Relaxed structures from a DFT study of a single Cu adatom on W(110) with Si in a quarter of its top layer

They can include metastable forms and reference structures, such as a clean host or a free molecule. Learned potentials proposed many of the starting structures, and made any amorphous part.

A clean slab (Si4W60), relaxed in r2SCAN+rVV10 with the first 32 atoms held:
64
Lattice="10.9521 0 0 -3.6507 10.3257 0 0 0 22.2" pbc="T T F"
W 0 0 2
W 2.738 0 2
W 5.476 0 2
W 8.214 0 2
W -0.913 2.581 2
W 1.825 2.581 2
W 4.563 2.581 2
W 7.301 2.581 2
W -1.825 5.163 2
W 0.913 5.163 2
W 3.651 5.163 2
W 6.389 5.163 2
W -2.738 7.744 2
W 0 7.744 2
W 2.738 7.744 2
W 5.476 7.744 2
W 0.913 1.291 4.236
W 3.651 1.291 4.236
W 6.389 1.291 4.236
W 9.127 1.291 4.236
W 0 3.872 4.236
W 2.738 3.872 4.236
W 5.476 3.872 4.236
W 8.214 3.872 4.236
W -0.913 6.454 4.236
W 1.825 6.454 4.236
W 4.563 6.454 4.236
W 7.301 6.454 4.236
W -1.825 9.035 4.236
W 0.913 9.035 4.236
W 3.651 9.035 4.236
W 6.389 9.035 4.236
W 2.695 0.03 6.496
W 8.171 0.03 6.496
W -0.87 2.551 6.496
W 1.832 2.591 6.461
W 4.606 2.551 6.496
W 7.308 2.591 6.461
W 0.87 5.193 6.496
W 3.644 5.153 6.461
W 6.346 5.193 6.496
W 9.12 5.153 6.461
W -2.695 7.714 6.496
W 2.781 7.714 6.496
W 0.007 7.754 6.461
W 5.483 7.754 6.461
W 1.819 10.316 6.461
W 7.295 10.316 6.461
W 3.651 1.291 8.629
W 9.127 1.291 8.629
W 0 3.872 8.629
W 2.738 3.872 8.587
W 5.476 3.872 8.629
W 8.214 3.872 8.587
W 1.825 6.454 8.629
W 7.301 6.454 8.629
W -1.825 9.035 8.629
W 0.913 9.035 8.587
W 3.651 9.035 8.629
W 6.389 9.035 8.587
Si 0.913 1.291 8.684
Si 6.389 1.291 8.684
Si -0.913 6.454 8.684
Si 4.563 6.454 8.684

A clean slab (Si4W60), relaxed in PBEsol with the first 32 atoms held:
64
Lattice="10.9275 0 0 -3.6425 10.3025 0 0 0 22.1501" pbc="T T F"
W 0 0 1.995
W 2.732 0 1.995
W 5.464 0 1.995
W 8.196 0 1.995
W -0.911 2.576 1.995
W 1.821 2.576 1.995
W 4.553 2.576 1.995
W 7.285 2.576 1.995
W -1.821 5.151 1.995
W 0.911 5.151 1.995
W 3.642 5.151 1.995
W 6.374 5.151 1.995
W -2.732 7.727 1.995
W 0 7.727 1.995
W 2.732 7.727 1.995
W 5.464 7.727 1.995
W 0.911 1.288 4.226
W 3.643 1.288 4.226
W 6.374 1.288 4.226
W 9.106 1.288 4.226
W 0 3.863 4.226
W 2.732 3.863 4.226
W 5.464 3.863 4.226
W 8.196 3.863 4.226
W -0.911 6.439 4.226
W 1.821 6.439 4.226
W 4.553 6.439 4.226
W 7.285 6.439 4.226
W -1.821 9.015 4.226
W 0.911 9.015 4.226
W 3.643 9.015 4.226
W 6.374 9.015 4.226
W 1.827 2.584 6.447
W 7.291 2.584 6.447
W 3.637 5.143 6.447
W 9.1 5.143 6.447
W 0.006 7.735 6.447
W 5.47 7.735 6.447
W 1.815 10.294 6.447
W 7.279 10.294 6.447
W 2.691 0.029 6.474
W 8.155 0.029 6.474
W -0.87 2.547 6.474
W 4.594 2.547 6.474
W 0.87 5.18 6.474
W 6.333 5.18 6.474
W -2.691 7.698 6.474
W 2.773 7.698 6.474
W 3.643 1.288 8.6
W 9.106 1.288 8.6
W 0 3.863 8.6
W 2.732 3.863 8.563
W 5.464 3.863 8.6
W 8.196 3.863 8.563
W 1.821 6.439 8.6
W 7.285 6.439 8.6
W -1.821 9.015 8.6
W 0.911 9.015 8.563
W 3.643 9.015 8.6
W 6.374 9.015 8.563
Si 0.911 1.288 8.673
Si 6.374 1.288 8.673
Si -0.911 6.439 8.673
Si 4.553 6.439 8.673

A clean slab (Si4W60), relaxed in RPBE with the first 32 atoms held:
64
Lattice="11.0765 0 0 -3.6922 10.443 0 0 0 22.4522" pbc="T T F"
W 0 0 2.023
W 2.769 0 2.023
W 5.538 0 2.023
W 8.307 0 2.023
W -0.923 2.611 2.023
W 1.846 2.611 2.023
W 4.615 2.611 2.023
W 7.384 2.611 2.023
W -1.846 5.222 2.023
W 0.923 5.222 2.023
W 3.692 5.222 2.023
W 6.461 5.222 2.023
W -2.769 7.832 2.023
W 0 7.832 2.023
W 2.769 7.832 2.023
W 5.538 7.832 2.023
W 0.923 1.305 4.284
W 3.692 1.305 4.284
W 6.461 1.305 4.284
W 9.23 1.305 4.284
W 0 3.916 4.284
W 2.769 3.916 4.284
W 5.538 3.916 4.284
W 8.307 3.916 4.284
W -0.923 6.527 4.284
W 1.846 6.527 4.284
W 4.615 6.527 4.284
W 7.384 6.527 4.284
W -1.846 9.138 4.284
W 0.923 9.138 4.284
W 3.692 9.138 4.284
W 6.461 9.138 4.284
W 1.853 2.62 6.536
W 7.391 2.62 6.536
W 3.686 5.213 6.536
W 9.224 5.213 6.536
W 0.006 7.841 6.536
W 5.545 7.841 6.536
W 1.84 10.434 6.536
W 7.378 10.434 6.536
W 2.725 0.031 6.567
W 8.264 0.031 6.567
W -0.879 2.58 6.567
W 4.659 2.58 6.567
W 0.879 5.253 6.567
W 6.418 5.253 6.567
W -2.725 7.801 6.567
W 2.813 7.801 6.567
W 3.692 1.305 8.719
W 9.23 1.305 8.719
W 0 3.916 8.719
W 2.769 3.916 8.677
W 5.538 3.916 8.719
W 8.307 3.916 8.677
W 1.846 6.527 8.719
W 7.384 6.527 8.719
W -1.846 9.138 8.719
W 0.923 9.138 8.677
W 3.692 9.138 8.719
W 6.461 9.138 8.677
Si 0.923 1.305 8.797
Si 6.461 1.305 8.797
Si -0.923 6.527 8.797
Si 4.615 6.527 8.797
